Relaxed structures: Fm-3m Pt(100) on Fm-3m HgPo(100)

5 cells of Pt(100) on 2 of HgPo(100), with [031] along [001]; the film is strained by +0.0% and +0.0% in the plane and +0.1% along its normal. The learned potential PET-MAD placed the film on the substrate, for up to three pairs of terminations. DFT then relaxed up to 6 Å on each side of the interface, with the rest of the substrate held and the rest of the film rigid, and the same atoms of each slab alone.

The interface (8 Hg, 8 Po and 30 Pt atoms), relaxed in r2SCAN+rVV10:
46
Lattice="4.3998 4.3998 0 -4.3998 4.3998 0 0 0 34.56" pbc="T T F"
Po -0.007 4.396 6.529
Po 4.393 4.396 6.529
Hg -2.205 6.592 6.581
Hg 2.195 6.592 6.581
Hg -4.382 4.401 9.703
Hg 0.018 4.401 9.703
Po -2.184 2.201 9.761
Po -2.184 6.601 9.761
Hg -2.13 2.243 12.689
Hg 2.18 2.306 12.772
Po -0.015 4.492 13.049
Po -4.331 4.385 13.232
Hg -0.831 4.645 15.799
Po 2.402 5.957 15.882
Hg 0.281 8.155 16.041
Po 1.466 2.523 16.411
Pt -0.403 1.502 18.166
Pt -2.135 4.988 18.181
Pt 1.332 6.81 18.227
Pt 3.166 3.288 18.324
Pt 0.479 4.219 18.291
Pt 1.347 2.386 20.243
Pt -1.291 3.308 20.239
Pt -3.91 4.152 20.241
Pt 2.271 5.082 20.248
Pt -0.385 5.901 20.274
Pt -0.389 1.532 22.201
Pt 3.126 3.293 22.197
Pt 0.492 4.161 22.207
Pt -2.157 5.054 22.215
Pt 1.371 6.809 22.216
Pt 1.369 2.412 24.15
Pt -1.271 3.292 24.15
Pt -3.911 4.172 24.15
Pt 2.249 5.052 24.15
Pt -0.391 5.932 24.15
Pt -0.39 1.532 26.11
Pt 3.13 3.292 26.11
Pt 0.49 4.172 26.11
Pt -2.15 5.052 26.11
Pt 1.37 6.812 26.11
Pt 1.371 2.414 28.023
Pt -1.269 3.294 28.023
Pt -3.909 4.174 28.023
Pt 2.251 5.053 28.023
Pt -0.389 5.934 28.023

The slab of Fm-3m HgPo(100) alone (8 Hg and 8 Po atoms), relaxed in r2SCAN+rVV10:
16
Lattice="4.3998 4.3998 0 -4.3998 4.3998 0 0 0 23.04" pbc="T T F"
Po -0.007 4.396 6.772
Po 4.393 4.396 6.772
Hg -2.205 6.592 6.824
Hg 2.195 6.592 6.824
Hg -4.382 4.401 9.946
Hg 0.018 4.401 9.946
Po -2.184 2.201 10.004
Po -2.184 6.601 10.004
Po -4.389 4.403 12.962
Po 0.011 4.403 12.962
Hg -2.189 2.204 13.126
Hg -2.189 6.604 13.127
Hg -4.387 4.397 15.998
Hg 0.012 4.398 15.998
Po -2.188 2.198 16.188
Po -2.189 6.599 16.188

The strained slab of Fm-3m Pt(100) alone (30 Pt atoms), relaxed in r2SCAN+rVV10:
30
Lattice="4.3998 4.3998 0 -4.3998 4.3998 0 0 0 23.04" pbc="T T F"
Pt -0.387 1.552 6.67
Pt 3.131 3.312 6.669
Pt 0.492 4.193 6.67
Pt -2.148 5.071 6.67
Pt 1.372 6.831 6.669
Pt 1.367 2.429 8.579
Pt -1.272 3.308 8.578
Pt -3.911 4.188 8.579
Pt 2.248 5.068 8.58
Pt -0.393 5.948 8.58
Pt -0.396 1.546 10.539
Pt 3.123 3.306 10.54
Pt 0.484 4.186 10.54
Pt -2.156 5.066 10.539
Pt 1.364 6.825 10.539
Pt 1.363 2.425 12.498
Pt -1.276 3.305 12.498
Pt -3.916 4.185 12.498
Pt 2.243 5.065 12.498
Pt -0.396 5.945 12.498
Pt -0.396 1.545 14.458
Pt 3.124 3.305 14.458
Pt 0.484 4.185 14.458
Pt -2.156 5.065 14.458
Pt 1.364 6.825 14.458
Pt 1.365 2.427 16.371
Pt -1.275 3.307 16.371
Pt -3.915 4.187 16.371
Pt 2.245 5.067 16.371
Pt -0.395 5.947 16.371
